Relaxed surfaces of Rh3Mn3Si2B (P-62m)

Miller indices refer to the conventional cell with roughly a = 6.5 Å, c = 3.2 Å. A slab's termination, or an adsorbate's site, needn't be the most stable one. Unless it was free, the lattice is the bulk crystal's, which may come from another functional.

A (11-21) slab (5 B, 15 Mn, 15 Rh and 10 Si atoms, net moment 62 μB), relaxed in r2SCAN with the first 15 atoms held:
45
Lattice="7.2126 0 0 -1.654 7.0204 0 0 0 24.4006" pbc="T T F"
B 1.952 2.466 10.521
Rh 3.337 4.215 10.528
Si 5.559 0.948 11.638
Si -0.352 5.628 11.638
Mn 5.575 3.464 11.878
Mn 2.094 6.22 11.878
Rh 3.337 1.952 12.193
Rh 1.135 3.696 12.193
Mn 0.792 1 12.275
B 3.254 4.11 12.755
Rh 4.639 5.859 12.762
Si 2.603 0.251 13.872
Si -0.352 2.591 13.872
Mn 5.049 0.844 14.112
Mn -0.336 5.108 14.112
Si 4.305 2.32 7.257
Si 1.271 4.722 7.257
Mn 2.911 0.201 7.362
Mn -0.472 2.879 7.362
Mn 3.785 4.78 7.577
Rh 5.741 0.476 7.897
Rh -0.853 5.697 7.897
B 0.651 0.822 8.18
Rh 2.048 2.586 8.313
Si 5.496 3.954 9.347
Si 2.589 6.256 9.347
Mn 4.246 1.755 9.7
Mn 0.735 4.536 9.7
Rh 2.032 0.3 9.955
Rh -0.174 2.046 9.955
Mn 5.034 6.357 10.064
Rh 4.635 3.578 14.431
Rh 2.42 5.332 14.431
Mn 2.116 2.672 14.518
Rh 0.438 0.553 14.891
B 4.56 5.759 14.97
Si 3.913 1.87 16.242
Si 0.923 4.237 16.242
Mn 6.324 2.507 16.446
Mn 0.99 6.73 16.446
Rh 5.943 5.299 16.51
Rh 3.795 7 16.51
Mn 3.447 4.354 16.792
B 0.29 0.367 17.025
Rh 1.617 2.042 16.971

A (20-21) slab (6 B, 18 Mn, 18 Rh and 12 Si atoms, net moment 75.2 μB), relaxed in r2SCAN with the first 20 atoms held:
54
Lattice="6.5295 0 0 3.2647 8.3382 0 0 0 26.2144" pbc="T T F"
Rh 4.907 0 10.733
Mn 8.512 5.707 11.326
Si 3.265 3.53 11.426
Mn 2.564 1.126 11.772
B 6.529 1.126 11.772
Rh 7.341 3.204 11.778
Rh 4.076 7.385 11.766
Si 6.529 7.06 12.118
Mn 5.248 4.883 12.218
Rh 4.907 2.252 12.811
Mn 8.512 7.959 13.404
Si 3.265 5.782 13.504
Rh 0.811 1.299 13.843
Mn 2.564 3.378 13.85
B 6.529 3.378 13.85
Rh 7.341 5.456 13.856
Si 3.265 0.973 14.196
Mn 5.248 7.135 14.296
Rh 4.907 4.503 14.889
Mn 5.248 1.872 15.481
Mn 2.065 1.102 7.207
Si 6.528 7.247 7.275
Mn 5.836 4.855 7.597
Si 6.464 2.424 7.787
Rh 4.087 2.931 7.832
B 3.335 4.944 7.797
Rh 4.138 6.95 7.765
Mn 5.202 0.284 7.969
Rh 8.201 6.067 8.666
Mn 1.857 3.46 9.036
Si 3.26 1.312 9.39
Rh 0.8 0.929 9.688
B 3.263 7.209 9.681
Mn 5.833 7.21 9.712
Rh 4.098 5.078 9.784
Mn 5.299 2.616 10.141
Si 6.559 4.835 10.062
Si 3.263 8.028 15.574
Mn 2.544 5.65 15.902
B 6.534 5.634 15.947
Rh 7.337 7.74 15.866
Rh 7.323 3.547 15.957
Mn 1.963 1.063 16.35
Si 3.267 3.245 16.261
Rh 4.883 6.736 16.946
Mn 5.226 4.176 17.686
Rh 4.131 1.616 17.809
Si 6.527 1.961 17.804
Rh 7.358 5.846 17.872
B 6.564 7.907 17.908
Mn 9.04 7.907 18.04
Si 3.23 5.533 18.345
Mn 2.112 3.308 18.512
Rh 1.653 0.56 18.788

A (10-11) slab (4 B, 12 Mn, 12 Rh and 8 Si atoms, net moment 50.5 μB), relaxed in r2SCAN with the first 14 atoms held:
36
Lattice="6.5295 0 0 3.2647 6.4314 0 0 0 24.8262" pbc="T T F"
Rh 0.811 0.224 10.533
Si 6.529 6.234 10.762
Mn 2.564 2.189 11.211
B 6.529 2.189 11.211
Si 3.265 4.577 11.66
Rh 7.341 4.155 11.888
Mn 5.248 0.238 12.268
Rh 4.907 2.919 12.558
Mn 5.248 5.601 12.847
Rh 7.341 1.684 13.227
Si 3.265 1.262 13.456
Mn 2.564 3.649 13.905
B 6.529 3.649 13.905
Si 3.265 6.036 14.354
Rh 4.951 0.002 7.438
Mn 5.285 2.544 7.503
Si 6.553 4.748 7.976
Rh 4.181 5.149 8.06
Mn 2.566 0.736 8.406
B 6.635 0.696 8.457
Si 3.197 3.123 8.849
Rh 7.324 2.662 9.207
Mn 8.499 5.177 9.598
Rh 4.874 1.445 9.901
Mn 5.25 4.113 10.148
Rh 7.358 5.658 14.571
Mn 5.22 1.759 14.954
Rh 4.905 4.41 15.208
Mn 1.885 0.584 15.728
Rh 7.333 3.203 15.904
Si 3.162 2.741 16.325
B 6.622 5.182 16.508
Mn 9.132 5.162 16.7
Rh 4.141 0.666 17.031
Si 6.473 1.167 17.118
Mn 5.273 3.375 17.531
